Relaxed structures from a DFT study of an N vacancy near the interface of pseudomorphic Al0.5Ga0.5N on GaN(0001)

They can include metastable forms and reference structures, such as a clean host or a free molecule. Learned potentials proposed many of the starting structures, and made any amorphous part.

A periodic cell (Al40Ga120N159, charge -4, net moment 1 μB), relaxed in r2SCAN:
319
Lattice="12.7344 0 0 0 11.0283 0 0 0 25.6158" pbc="T T T"
N 0.001 1.84 0.71
N 3.181 1.837 0.664
N 6.369 1.84 0.715
N 9.548 1.838 0.665
N 1.589 4.595 0.663
N 4.777 4.597 0.713
N 7.957 4.595 0.666
N 11.143 4.597 0.71
N 3.185 7.354 0.713
N 6.365 7.353 0.667
N 9.551 7.354 0.714
N 12.731 7.352 0.665
N 1.593 10.111 0.71
N 4.774 10.109 0.666
N 7.96 10.111 0.718
N 11.139 10.109 0.667
Ga 1.596 0.923 1.343
Ga 4.77 0.917 1.333
Ga 7.965 0.924 1.349
Ga 11.136 0.917 1.333
Ga 0.005 3.68 1.343
Ga 3.178 3.673 1.331
Ga 6.374 3.68 1.347
Ga 9.545 3.673 1.333
Ga 1.586 6.431 1.331
Ga 4.782 6.438 1.345
Ga 7.954 6.431 1.335
Ga 11.147 6.437 1.345
Ga 3.189 9.196 1.345
Ga 6.362 9.188 1.337
Ga 9.557 9.194 1.349
Ga 12.728 9.189 1.332
N 1.599 0.923 3.29
N 4.782 0.921 3.286
N 7.968 0.924 3.298
N 11.146 0.922 3.286
N 0.008 3.681 3.291
N 3.19 3.678 3.283
N 6.379 3.68 3.295
N 9.556 3.678 3.286
N 1.596 6.439 3.283
N 4.786 6.44 3.292
N 7.964 6.436 3.289
N 11.149 6.439 3.292
N 0.003 9.196 3.284
N 3.192 9.198 3.293
N 6.373 9.193 3.291
N 9.559 9.195 3.298
Ga 0.005 1.841 3.932
Ga 3.191 1.839 3.932
Ga 6.374 1.842 3.938
Ga 9.559 1.844 3.943
Ga 1.6 4.601 3.932
Ga 4.785 4.6 3.929
Ga 7.97 4.599 3.942
Ga 11.148 4.599 3.933
Ga 0.004 7.36 3.933
Ga 3.192 7.359 3.928
Ga 6.377 7.357 3.942
Ga 9.557 7.356 3.939
Ga 1.596 10.114 3.935
Ga 4.784 10.114 3.941
Ga 7.966 10.113 3.94
Ga 11.15 10.116 3.942
N 0.01 1.844 5.881
N 3.194 1.838 5.88
N 6.379 1.845 5.891
N 9.563 1.847 5.894
N 1.607 4.605 5.88
N 4.795 4.605 5.879
N 7.975 4.603 5.894
N 11.153 4.604 5.882
N 0.003 7.365 5.88
N 3.2 7.366 5.878
N 6.38 7.36 5.894
N 9.562 7.36 5.893
N 1.599 10.117 5.888
N 4.787 10.117 5.892
N 7.97 10.117 5.895
N 11.152 10.12 5.894
Ga 1.599 0.929 6.537
Ga 4.787 0.927 6.536
Ga 7.972 0.927 6.541
Ga 11.157 0.93 6.543
Ga 0.011 3.683 6.524
Ga 3.205 3.678 6.509
Ga 6.383 3.684 6.536
Ga 9.569 3.685 6.543
Ga 4.785 6.441 6.531
Ga 7.973 6.44 6.54
Ga 11.155 6.437 6.538
Ga 1.602 6.453 6.509
Ga 0.009 9.2 6.538
Ga 3.192 9.201 6.535
Ga 6.379 9.198 6.538
Ga 9.563 9.197 6.542
N 3.227 3.672 8.444
N 1.606 6.473 8.444
N 1.602 0.934 8.488
N 4.794 0.927 8.488
N 7.978 0.927 8.496
N 11.165 0.937 8.493
N 0.028 3.692 8.463
N 6.394 3.685 8.491
N 9.581 3.686 8.492
N 4.79 6.442 8.486
N 7.978 6.441 8.493
N 11.161 6.437 8.489
N 0.012 9.205 8.489
N 3.196 9.208 8.489
N 6.383 9.198 8.493
N 9.569 9.198 8.498
Ga 3.196 1.849 9.125
Ga 6.383 1.847 9.134
Ga 9.574 1.851 9.14
Ga 1.637 4.622 9.053
Ga 4.793 4.599 9.125
Ga 7.991 4.601 9.137
Ga 0.015 7.363 9.127
Ga 3.192 7.365 9.125
Ga 6.384 7.358 9.129
Ga 9.575 7.355 9.142
Ga 1.599 10.128 9.139
Ga 4.789 10.12 9.13
Ga 7.975 10.116 9.137
Ga 11.162 10.13 9.139
Ga 0.019 1.873 9.161
Ga 11.185 4.596 9.16
N 1.726 4.674 10.933
N 3.194 1.847 11.075
N 6.38 1.843 11.093
N 9.569 1.849 11.09
N 0.014 1.889 11.1
N 4.814 4.601 11.079
N 7.995 4.601 11.089
N 11.196 4.586 11.099
N 0.011 7.362 11.076
N 3.204 7.382 11.079
N 6.386 7.362 11.085
N 9.569 7.356 11.097
N 1.594 10.127 11.094
N 4.79 10.125 11.086
N 7.969 10.115 11.095
N 11.158 10.13 11.091
Ga 4.775 0.934 11.727
Ga 7.982 0.932 11.722
Ga 1.577 0.954 11.746
Ga 11.179 0.954 11.748
Ga 3.192 3.695 11.703
Ga 6.398 3.687 11.717
Ga 9.606 3.69 11.748
Ga 1.609 6.433 11.704
Ga 4.784 6.44 11.704
Ga 7.977 6.437 11.729
Ga 11.169 6.407 11.748
Ga 0.007 9.192 11.731
Ga 3.188 9.21 11.718
Ga 6.374 9.198 11.726
Ga 9.572 9.197 11.723
Ga 0.189 3.785 11.895
N 1.61 0.913 13.689
N 4.738 0.901 13.698
N 7.987 0.941 13.68
N 11.104 0.894 13.705
N 3.153 3.652 13.671
N 6.397 3.699 13.674
N 9.507 3.656 13.705
N 1.553 6.413 13.672
N 4.804 6.449 13.663
N 7.917 6.417 13.7
N 11.149 6.447 13.691
N 3.215 9.199 13.674
N 6.331 9.173 13.698
N 9.575 9.211 13.679
N 12.695 9.158 13.701
Al 1.407 4.485 14.094
Al 3.147 1.838 14.256
Ga 6.362 1.843 14.273
Al 9.566 1.848 14.275
Ga 12.692 2.028 14.341
Ga 11.283 4.461 14.342
Ga 4.75 4.588 14.264
Al 7.967 4.593 14.269
Ga 3.162 7.331 14.264
Al 6.357 7.348 14.264
Ga 9.555 7.341 14.282
Al 12.716 7.321 14.259
Ga 1.578 10.111 14.277
Al 4.763 10.108 14.265
Ga 7.96 10.114 14.277
Al 11.145 10.116 14.269
N 1.499 4.542 16.089
N 3.13 1.802 16.165
N 6.378 1.85 16.244
N 9.498 1.81 16.183
N 4.776 4.602 16.236
N 7.892 4.57 16.172
N 3.194 7.348 16.236
N 6.314 7.326 16.166
N 12.676 7.321 16.169
N 4.726 10.08 16.168
N 7.97 10.123 16.247
N 11.089 10.07 16.174
N 9.55 7.372 16.254
N 1.613 10.1 16.25
N 0.008 1.784 16.366
N 11.097 4.63 16.368
Al 1.58 0.892 16.811
Ga 4.746 0.911 16.791
Al 7.946 0.918 16.797
Ga 11.112 0.889 16.82
Al 12.683 3.648 16.753
Ga 3.119 3.667 16.753
Al 6.341 3.674 16.79
Ga 9.506 3.666 16.821
Ga 1.552 6.383 16.754
Al 4.756 6.421 16.786
Ga 7.934 6.42 16.8
Al 11.114 6.436 16.814
Al 3.171 9.169 16.789
Ga 6.343 9.178 16.796
Al 9.535 9.186 16.798
Ga 12.713 9.17 16.796
N 1.63 0.917 18.715
N 7.973 0.931 18.698
N 3.127 3.65 18.742
N 0.02 3.689 18.689
N 6.38 3.689 18.692
N 1.542 6.399 18.744
N 4.795 6.444 18.688
N 11.158 6.468 18.718
N 3.208 9.195 18.691
N 9.566 9.206 18.7
N 4.73 0.892 18.762
N 11.078 0.883 18.794
N 9.483 3.641 18.794
N 7.907 6.407 18.77
N 6.319 9.163 18.764
N 12.689 9.165 18.769
Al 3.167 1.831 19.319
Ga 6.357 1.836 19.323
Al 9.525 1.824 19.338
Ga 12.728 1.833 19.297
Al 1.564 4.58 19.311
Ga 4.755 4.588 19.311
Al 7.931 4.584 19.331
Ga 11.133 4.593 19.298
Ga 3.17 7.339 19.31
Al 6.345 7.341 19.322
Al 12.72 7.343 19.321
Ga 9.538 7.353 19.332
Ga 1.589 10.099 19.327
Al 4.755 10.098 19.32
Ga 7.949 10.107 19.326
Al 11.123 10.095 19.332
N 3.14 1.816 21.215
N 9.499 1.809 21.231
N 1.545 4.569 21.211
N 7.905 4.572 21.224
N 6.317 7.327 21.216
N 12.692 7.325 21.218
N 4.728 10.083 21.215
N 11.096 10.076 21.226
N 0.021 1.849 21.28
N 6.386 1.851 21.29
N 4.793 4.608 21.282
N 11.16 4.608 21.281
N 3.203 7.363 21.281
N 9.566 7.367 21.297
N 1.614 10.118 21.293
N 7.977 10.122 21.293
Al 1.585 0.918 21.846
Ga 11.126 0.908 21.849
Ga 9.531 3.668 21.849
Al 12.725 3.672 21.842
Al 11.137 6.428 21.848
Ga 4.754 0.909 21.852
Al 7.95 0.916 21.86
Ga 3.161 3.667 21.85
Al 6.356 3.674 21.855
Ga 1.573 6.419 21.85
Al 4.767 6.429 21.85
Ga 7.935 6.424 21.857
Al 3.178 9.184 21.852
Ga 6.345 9.18 21.854
Al 9.543 9.188 21.86
Ga 12.716 9.176 21.855
N 1.623 0.938 23.742
N 0.031 3.695 23.74
N 6.396 3.695 23.748
N 4.806 6.451 23.744
N 11.173 6.452 23.744
N 3.216 9.207 23.745
N 4.734 0.895 23.811
N 7.987 0.937 23.752
N 11.102 0.896 23.81
N 3.142 3.654 23.809
N 9.509 3.654 23.81
N 1.552 6.41 23.809
N 7.917 6.411 23.814
N 6.326 9.167 23.812
N 9.58 9.21 23.752
N 12.694 9.167 23.813
Ga 0 1.84 24.378
Al 3.174 1.834 24.387
Ga 6.366 1.839 24.385
Al 9.543 1.835 24.387
Al 1.582 4.59 24.386
Ga 4.774 4.596 24.383
Al 7.95 4.591 24.389
Ga 11.143 4.596 24.378
Al 6.358 7.348 24.39
Al 12.726 7.347 24.387
Ga 3.183 7.352 24.382
Ga 9.551 7.353 24.383
Ga 1.593 10.111 24.38
Al 4.767 10.105 24.39
Ga 7.958 10.11 24.388
Al 11.134 10.106 24.39

A periodic cell (Al40Ga120N159, charge -2, net moment 1 μB), relaxed in r2SCAN:
319
Lattice="12.7344 0 0 0 11.0283 0 0 0 25.6158" pbc="T T T"
N 0.001 1.839 0.716
N 3.182 1.837 0.672
N 6.369 1.839 0.721
N 9.548 1.837 0.674
N 1.59 4.594 0.671
N 4.778 4.597 0.719
N 7.957 4.595 0.674
N 11.144 4.596 0.716
N 3.186 7.354 0.719
N 6.366 7.352 0.675
N 9.552 7.354 0.72
N 12.732 7.352 0.673
N 1.594 10.111 0.716
N 4.774 10.108 0.674
N 7.96 10.111 0.724
N 11.139 10.109 0.674
Ga 1.596 0.923 1.341
Ga 4.771 0.916 1.332
Ga 7.965 0.923 1.347
Ga 11.137 0.917 1.332
Ga 0.005 3.68 1.341
Ga 3.179 3.674 1.329
Ga 6.374 3.68 1.345
Ga 9.546 3.674 1.332
Ga 1.586 6.431 1.329
Ga 4.782 6.438 1.343
Ga 7.954 6.431 1.334
Ga 11.147 6.436 1.342
Ga 3.189 9.195 1.343
Ga 6.362 9.188 1.336
Ga 9.557 9.194 1.347
Ga 12.729 9.189 1.33
N 1.598 0.923 3.291
N 4.782 0.921 3.287
N 7.968 0.923 3.3
N 11.145 0.922 3.288
N 0.007 3.681 3.292
N 3.19 3.678 3.285
N 6.379 3.68 3.296
N 9.555 3.678 3.288
N 1.596 6.439 3.285
N 4.786 6.439 3.293
N 7.964 6.435 3.291
N 11.148 6.438 3.293
N 0.002 9.196 3.285
N 3.191 9.198 3.293
N 6.372 9.193 3.292
N 9.558 9.195 3.299
Ga 0.005 1.841 3.929
Ga 3.191 1.839 3.929
Ga 6.374 1.841 3.935
Ga 9.559 1.843 3.94
Ga 1.6 4.6 3.928
Ga 4.785 4.6 3.926
Ga 7.969 4.599 3.939
Ga 11.148 4.599 3.93
Ga 0.003 7.359 3.929
Ga 3.192 7.359 3.926
Ga 6.376 7.356 3.939
Ga 9.557 7.356 3.937
Ga 1.596 10.113 3.932
Ga 4.783 10.114 3.938
Ga 7.965 10.113 3.938
Ga 11.149 10.115 3.939
N 0.011 1.843 5.876
N 3.196 1.837 5.874
N 6.38 1.845 5.887
N 9.563 1.846 5.889
N 1.608 4.605 5.874
N 4.797 4.604 5.874
N 7.976 4.602 5.889
N 11.154 4.603 5.877
N 0.004 7.364 5.875
N 3.201 7.365 5.873
N 6.382 7.359 5.889
N 9.562 7.359 5.888
N 1.601 10.116 5.882
N 4.788 10.116 5.888
N 7.971 10.116 5.89
N 11.152 10.119 5.888
Ga 1.6 0.928 6.532
Ga 4.787 0.927 6.532
Ga 7.973 0.927 6.537
Ga 11.157 0.929 6.539
Ga 0.012 3.683 6.521
Ga 3.207 3.677 6.505
Ga 6.384 3.684 6.534
Ga 9.57 3.684 6.54
Ga 4.786 6.44 6.528
Ga 7.974 6.439 6.537
Ga 11.155 6.436 6.536
Ga 1.603 6.453 6.506
Ga 0.01 9.199 6.534
Ga 3.193 9.2 6.532
Ga 6.379 9.197 6.535
Ga 9.564 9.196 6.539
N 3.227 3.671 8.436
N 1.606 6.473 8.436
N 1.603 0.933 8.478
N 4.794 0.927 8.479
N 7.976 0.927 8.488
N 11.162 0.935 8.483
N 0.028 3.691 8.456
N 6.394 3.685 8.483
N 9.581 3.686 8.485
N 4.789 6.442 8.478
N 7.977 6.441 8.485
N 11.16 6.435 8.482
N 0.011 9.205 8.479
N 3.195 9.207 8.48
N 6.382 9.198 8.484
N 9.567 9.197 8.489
Ga 3.195 1.849 9.122
Ga 6.382 1.846 9.132
Ga 9.573 1.851 9.138
Ga 1.638 4.622 9.051
Ga 4.792 4.599 9.124
Ga 7.991 4.601 9.135
Ga 0.015 7.362 9.124
Ga 3.192 7.364 9.123
Ga 6.384 7.357 9.127
Ga 9.574 7.354 9.14
Ga 1.599 10.127 9.137
Ga 4.788 10.12 9.128
Ga 7.975 10.116 9.134
Ga 11.161 10.128 9.136
Ga 0.018 1.871 9.155
Ga 11.186 4.594 9.161
N 1.729 4.675 10.928
N 3.195 1.847 11.066
N 6.38 1.843 11.083
N 9.568 1.848 11.081
N 0.013 1.883 11.088
N 4.816 4.601 11.072
N 7.997 4.6 11.081
N 11.201 4.583 11.097
N 0.012 7.363 11.067
N 3.206 7.383 11.07
N 6.387 7.361 11.076
N 9.57 7.353 11.088
N 1.596 10.127 11.085
N 4.791 10.125 11.076
N 7.97 10.114 11.086
N 11.157 10.127 11.081
Ga 4.775 0.934 11.725
Ga 7.981 0.931 11.721
Ga 1.577 0.955 11.745
Ga 11.177 0.95 11.744
Ga 3.192 3.695 11.702
Ga 6.398 3.687 11.717
Ga 9.608 3.689 11.748
Ga 1.609 6.435 11.701
Ga 4.785 6.44 11.704
Ga 7.978 6.436 11.728
Ga 11.171 6.407 11.747
Ga 0.007 9.192 11.729
Ga 3.189 9.211 11.717
Ga 6.374 9.197 11.725
Ga 9.572 9.195 11.722
Ga 0.196 3.777 11.891
N 1.604 0.921 13.685
N 4.737 0.904 13.691
N 7.983 0.942 13.673
N 11.091 0.883 13.695
N 3.146 3.655 13.666
N 6.397 3.7 13.668
N 9.514 3.657 13.7
N 1.557 6.427 13.664
N 7.916 6.416 13.693
N 11.148 6.449 13.685
N 4.803 6.45 13.657
N 3.214 9.205 13.668
N 6.33 9.173 13.691
N 9.57 9.208 13.672
N 12.694 9.161 13.694
Al 1.408 4.511 14.095
Al 3.146 1.84 14.256
Ga 6.36 1.844 14.275
Al 9.562 1.847 14.275
Ga 12.672 2.015 14.332
Ga 4.748 4.59 14.266
Al 7.97 4.592 14.269
Ga 3.165 7.338 14.266
Al 6.358 7.348 14.264
Ga 9.553 7.34 14.283
Al 12.715 7.324 14.259
Ga 1.576 10.115 14.278
Al 4.763 10.111 14.265
Ga 7.958 10.114 14.278
Al 11.14 10.111 14.27
Ga 11.292 4.465 14.352
N 1.5 4.542 16.087
N 3.13 1.803 16.164
N 6.378 1.85 16.243
N 9.497 1.81 16.181
N 4.776 4.603 16.235
N 7.893 4.57 16.172
N 3.194 7.35 16.236
N 6.314 7.326 16.166
N 12.675 7.322 16.168
N 1.611 10.101 16.249
N 4.727 10.081 16.167
N 7.969 10.123 16.246
N 11.089 10.07 16.174
N 9.55 7.371 16.253
N 0.008 1.788 16.355
N 11.098 4.629 16.369
Al 1.579 0.894 16.811
Ga 4.745 0.911 16.795
Al 7.945 0.918 16.8
Ga 11.113 0.89 16.822
Al 12.685 3.649 16.761
Ga 3.12 3.667 16.756
Al 6.341 3.674 16.793
Ga 9.506 3.665 16.825
Ga 1.552 6.386 16.756
Al 4.757 6.423 16.79
Ga 7.934 6.42 16.803
Al 11.114 6.436 16.818
Al 3.171 9.171 16.792
Ga 6.343 9.179 16.799
Al 9.535 9.186 16.802
Ga 12.713 9.171 16.799
N 1.629 0.918 18.718
N 7.972 0.931 18.703
N 0.02 3.689 18.695
N 3.128 3.651 18.746
N 6.379 3.69 18.697
N 1.542 6.399 18.747
N 4.795 6.444 18.693
N 11.158 6.467 18.723
N 3.208 9.196 18.696
N 9.565 9.206 18.705
N 4.73 0.892 18.767
N 11.08 0.884 18.796
N 9.483 3.641 18.798
N 7.908 6.407 18.774
N 6.319 9.163 18.768
N 12.689 9.165 18.773
Al 3.167 1.832 19.322
Ga 6.357 1.836 19.326
Al 9.525 1.825 19.342
Ga 12.728 1.833 19.303
Al 1.565 4.581 19.316
Ga 4.755 4.589 19.314
Al 7.931 4.585 19.335
Ga 11.133 4.593 19.302
Ga 3.17 7.34 19.313
Al 6.345 7.341 19.326
Al 12.72 7.343 19.325
Ga 9.538 7.353 19.335
Ga 1.589 10.1 19.329
Al 4.755 10.099 19.324
Ga 7.949 10.108 19.33
Al 11.123 10.096 19.336
N 3.141 1.816 21.223
N 9.5 1.809 21.239
N 1.546 4.569 21.22
N 7.905 4.572 21.233
N 6.318 7.327 21.225
N 12.693 7.325 21.226
N 4.729 10.084 21.224
N 11.096 10.077 21.234
N 0.021 1.849 21.289
N 6.386 1.851 21.297
N 4.793 4.608 21.29
N 11.161 4.608 21.29
N 3.203 7.363 21.288
N 9.566 7.367 21.304
N 1.614 10.118 21.3
N 7.977 10.122 21.3
Al 1.585 0.918 21.849
Al 12.725 3.672 21.846
Ga 4.755 0.91 21.855
Al 7.95 0.916 21.864
Ga 11.127 0.908 21.851
Ga 3.162 3.668 21.853
Al 6.356 3.674 21.859
Ga 9.532 3.668 21.851
Ga 1.574 6.42 21.853
Al 4.767 6.429 21.854
Ga 7.936 6.424 21.859
Al 11.137 6.428 21.851
Al 3.178 9.185 21.856
Ga 6.346 9.18 21.856
Al 9.543 9.188 21.864
Ga 12.717 9.177 21.857
N 0.03 3.695 23.75
N 1.623 0.938 23.752
N 4.735 0.896 23.819
N 7.987 0.936 23.761
N 11.102 0.896 23.819
N 3.143 3.654 23.818
N 6.395 3.694 23.757
N 9.509 3.654 23.819
N 1.552 6.41 23.818
N 7.917 6.411 23.822
N 4.806 6.451 23.754
N 11.173 6.452 23.753
N 3.216 9.207 23.755
N 6.326 9.167 23.82
N 9.579 9.21 23.761
N 12.694 9.167 23.821
Ga 0 1.839 24.377
Al 3.175 1.834 24.388
Ga 6.365 1.839 24.385
Al 9.543 1.835 24.389
Al 1.583 4.59 24.388
Ga 4.774 4.596 24.383
Al 7.951 4.591 24.391
Ga 11.142 4.595 24.378
Al 6.359 7.348 24.392
Al 12.726 7.348 24.389
Ga 3.183 7.352 24.382
Ga 9.551 7.352 24.383
Ga 1.592 10.11 24.379
Al 4.768 10.105 24.391
Ga 7.957 10.11 24.387
Al 11.135 10.106 24.391

A periodic cell (Al40Ga120N159, charge -1), relaxed in r2SCAN:
319
Lattice="12.7344 0 0 0 11.0283 0 0 0 25.6158" pbc="T T T"
N 0.002 1.841 0.721
N 3.183 1.838 0.676
N 6.37 1.841 0.724
N 9.549 1.839 0.678
N 1.591 4.596 0.676
N 4.779 4.598 0.723
N 7.959 4.596 0.678
N 11.145 4.598 0.722
N 3.186 7.356 0.722
N 6.367 7.353 0.678
N 9.553 7.355 0.724
N 12.733 7.354 0.677
N 1.594 10.112 0.72
N 4.775 10.11 0.677
N 7.961 10.112 0.727
N 11.141 10.11 0.678
Ga 1.597 0.924 1.345
Ga 4.771 0.918 1.335
Ga 11.138 0.918 1.336
Ga 0.006 3.681 1.346
Ga 3.18 3.675 1.334
Ga 6.375 3.681 1.348
Ga 9.547 3.675 1.336
Ga 1.587 6.433 1.334
Ga 4.783 6.439 1.346
Ga 7.955 6.432 1.337
Ga 11.149 6.438 1.347
Ga 3.189 9.197 1.347
Ga 6.363 9.189 1.338
Ga 12.73 9.191 1.335
Ga 7.966 0.924 1.35
Ga 9.558 9.195 1.351
N 1.599 0.925 3.297
N 4.782 0.923 3.292
N 7.969 0.925 3.304
N 11.146 0.923 3.294
N 0.009 3.683 3.298
N 3.19 3.68 3.291
N 6.38 3.682 3.3
N 9.556 3.679 3.293
N 1.596 6.44 3.291
N 4.786 6.442 3.297
N 7.965 6.437 3.295
N 11.15 6.439 3.298
N 0.003 9.198 3.293
N 3.191 9.201 3.299
N 6.373 9.195 3.295
N 9.56 9.196 3.304
Ga 0.006 1.843 3.932
Ga 3.19 1.841 3.932
Ga 6.374 1.843 3.934
Ga 9.56 1.845 3.943
Ga 1.601 4.602 3.932
Ga 4.786 4.602 3.927
Ga 7.971 4.601 3.94
Ga 11.149 4.601 3.932
Ga 0.005 7.361 3.933
Ga 3.192 7.361 3.928
Ga 6.377 7.358 3.938
Ga 9.559 7.357 3.938
Ga 1.596 10.116 3.935
Ga 4.784 10.116 3.938
Ga 7.966 10.114 3.938
Ga 11.15 10.117 3.943
N 0.011 1.847 5.884
N 3.194 1.84 5.882
N 6.38 1.846 5.889
N 9.565 1.848 5.897
N 1.609 4.608 5.882
N 4.797 4.607 5.878
N 7.979 4.604 5.893
N 11.156 4.604 5.884
N 0.005 7.366 5.883
N 3.201 7.369 5.879
N 6.384 7.361 5.891
N 9.566 7.36 5.893
N 1.6 10.121 5.89
N 4.789 10.119 5.891
N 7.972 10.116 5.893
N 11.153 10.122 5.897
Ga 1.598 0.932 6.537
Ga 4.787 0.929 6.53
Ga 7.972 0.927 6.534
Ga 11.159 0.932 6.543
Ga 0.014 3.686 6.523
Ga 3.207 3.681 6.507
Ga 6.385 3.685 6.528
Ga 9.572 3.686 6.54
Ga 4.788 6.444 6.523
Ga 7.976 6.442 6.534
Ga 11.157 6.437 6.537
Ga 1.605 6.455 6.508
Ga 0.011 9.201 6.535
Ga 3.193 9.205 6.53
Ga 6.38 9.199 6.532
Ga 9.564 9.197 6.537
N 3.226 3.676 8.445
N 1.609 6.475 8.446
N 1.595 0.941 8.491
N 4.79 0.931 8.481
N 7.974 0.925 8.488
N 11.166 0.939 8.495
N 0.031 3.696 8.465
N 6.395 3.686 8.48
N 9.584 3.688 8.491
N 4.792 6.448 8.477
N 7.981 6.443 8.486
N 11.163 6.432 8.491
N 0.013 9.206 8.487
N 3.193 9.216 8.484
N 6.381 9.2 8.484
N 9.568 9.194 8.493
Ga 6.381 1.848 9.124
Ga 9.569 1.849 9.13
Ga 3.194 1.852 9.119
Ga 1.639 4.626 9.053
Ga 4.798 4.606 9.112
Ga 7.99 4.603 9.124
Ga 0.015 7.364 9.122
Ga 3.198 7.374 9.114
Ga 6.387 7.361 9.121
Ga 9.578 7.352 9.139
Ga 1.597 10.135 9.137
Ga 4.79 10.124 9.122
Ga 7.975 10.114 9.129
Ga 11.159 10.127 9.13
Ga 0.015 1.883 9.165
Ga 11.189 4.592 9.162
N 1.727 4.679 10.943
N 6.375 1.843 11.08
N 9.557 1.84 11.075
N 0.001 1.913 11.119
N 3.187 1.851 11.072
N 4.822 4.611 11.064
N 7.995 4.599 11.072
N 11.208 4.57 11.112
N 9.583 7.34 11.097
N 0.013 7.363 11.074
N 3.214 7.399 11.067
N 6.393 7.362 11.073
N 1.587 10.146 11.097
N 4.792 10.13 11.074
N 7.972 10.105 11.085
N 11.154 10.124 11.078
Ga 4.772 0.936 11.719
Ga 7.97 0.92 11.713
Ga 11.158 0.942 11.732
Ga 1.564 0.974 11.746
Ga 3.215 3.7 11.68
Ga 6.4 3.685 11.707
Ga 9.591 3.676 11.729
Ga 4.792 6.45 11.697
Ga 7.979 6.431 11.722
Ga 11.179 6.391 11.747
Ga 1.624 6.459 11.682
Ga 0.002 9.196 11.725
Ga 3.187 9.228 11.711
Ga 6.372 9.196 11.72
Ga 9.572 9.184 11.717
Ga 0.199 3.803 11.886
N 11.036 0.835 13.681
N 4.708 0.909 13.685
N 7.953 0.908 13.667
N 1.512 1.029 13.702
N 9.449 3.618 13.678
N 3.185 3.665 13.652
N 6.386 3.69 13.661
N 11.208 6.313 13.703
N 7.921 6.4 13.688
N 1.587 6.46 13.654
N 4.805 6.466 13.652
N 9.575 9.147 13.671
N 6.318 9.169 13.686
N 12.684 9.152 13.691
N 3.188 9.254 13.665
Al 1.583 4.602 14.083
Ga 6.342 1.835 14.273
Al 9.513 1.81 14.266
Al 3.134 1.856 14.257
Ga 4.775 4.606 14.267
Al 7.944 4.582 14.267
Ga 9.58 7.275 14.282
Al 12.729 7.316 14.259
Ga 3.184 7.385 14.266
Al 6.367 7.35 14.262
Al 4.758 10.122 14.265
Ga 7.956 10.081 14.276
Al 11.121 10.077 14.27
Ga 1.541 10.161 14.277
Ga 12.511 1.998 14.36
Ga 11.191 4.313 14.353
N 1.497 4.544 16.047
N 3.126 1.811 16.158
N 6.374 1.847 16.237
N 9.49 1.801 16.172
N 4.778 4.608 16.231
N 7.897 4.564 16.168
N 6.32 7.325 16.161
N 12.683 7.32 16.16
N 3.197 7.36 16.23
N 9.562 7.353 16.244
N 1.604 10.115 16.239
N 4.726 10.085 16.163
N 7.972 10.112 16.24
N 11.088 10.067 16.171
N 0 1.807 16.33
N 11.121 4.608 16.323
Al 1.575 0.904 16.805
Ga 4.743 0.912 16.798
Al 7.939 0.908 16.8
Ga 11.101 0.886 16.827
Ga 3.129 3.67 16.759
Al 6.343 3.67 16.797
Ga 9.507 3.654 16.825
Al 12.698 3.653 16.788
Ga 1.56 6.396 16.759
Al 4.762 6.429 16.792
Ga 7.936 6.415 16.804
Al 11.126 6.423 16.805
Al 3.168 9.183 16.792
Ga 6.341 9.177 16.801
Al 9.536 9.173 16.8
Ga 12.712 9.171 16.8
N 1.621 0.925 18.707
N 7.973 0.929 18.699
N 0.026 3.691 18.697
N 3.126 3.655 18.738
N 6.381 3.688 18.695
N 1.546 6.397 18.737
N 4.796 6.447 18.689
N 11.162 6.454 18.707
N 3.204 9.2 18.691
N 9.568 9.2 18.699
N 4.727 0.894 18.763
N 11.084 0.884 18.789
N 9.492 3.642 18.787
N 7.91 6.405 18.769
N 6.319 9.163 18.765
N 12.69 9.162 18.767
Al 3.164 1.833 19.323
Ga 6.357 1.835 19.33
Al 9.525 1.823 19.343
Ga 12.728 1.833 19.318
Al 1.571 4.584 19.326
Ga 4.759 4.591 19.318
Al 7.934 4.584 19.336
Ga 11.135 4.592 19.319
Ga 3.173 7.345 19.316
Al 6.348 7.342 19.329
Ga 9.543 7.348 19.335
Al 12.721 7.339 19.323
Ga 1.587 10.104 19.331
Al 4.755 10.1 19.326
Ga 7.951 10.104 19.332
Al 11.123 10.092 19.337
N 3.139 1.818 21.22
N 9.501 1.81 21.235
N 1.548 4.571 21.222
N 7.909 4.571 21.23
N 6.32 7.327 21.224
N 12.694 7.324 21.221
N 4.729 10.084 21.222
N 11.097 10.078 21.231
N 0.021 1.85 21.291
N 6.387 1.851 21.296
N 4.793 4.608 21.287
N 11.163 4.607 21.292
N 3.203 7.364 21.286
N 9.57 7.365 21.3
N 1.614 10.121 21.297
N 7.979 10.121 21.298
Al 1.586 0.918 21.856
Ga 4.755 0.91 21.858
Al 7.951 0.916 21.867
Ga 11.126 0.908 21.858
Ga 3.164 3.668 21.86
Al 6.358 3.674 21.861
Ga 9.532 3.667 21.859
Al 12.728 3.673 21.856
Ga 1.575 6.423 21.859
Al 4.768 6.431 21.857
Ga 7.939 6.424 21.862
Al 11.139 6.429 21.858
Al 3.178 9.187 21.859
Ga 6.347 9.181 21.86
Al 9.544 9.187 21.866
Ga 12.718 9.177 21.86
N 1.624 0.939 23.754
N 4.735 0.897 23.82
N 7.988 0.937 23.762
N 11.103 0.897 23.821
N 0.032 3.695 23.755
N 3.144 3.655 23.82
N 6.396 3.695 23.758
N 9.511 3.655 23.821
N 1.553 6.412 23.82
N 7.919 6.412 23.823
N 4.806 6.452 23.755
N 11.175 6.453 23.756
N 3.216 9.208 23.756
N 6.327 9.168 23.821
N 9.581 9.21 23.761
N 12.695 9.168 23.821
Ga 0 1.84 24.384
Al 3.176 1.835 24.394
Ga 6.366 1.839 24.388
Al 9.544 1.835 24.395
Al 1.584 4.592 24.394
Ga 4.775 4.597 24.387
Al 7.952 4.592 24.395
Ga 11.143 4.596 24.385
Al 6.36 7.349 24.395
Al 12.727 7.349 24.395
Ga 3.184 7.354 24.387
Ga 9.552 7.353 24.387
Ga 1.593 10.111 24.384
Al 4.768 10.106 24.395
Ga 7.959 10.11 24.391
Al 11.136 10.106 24.396
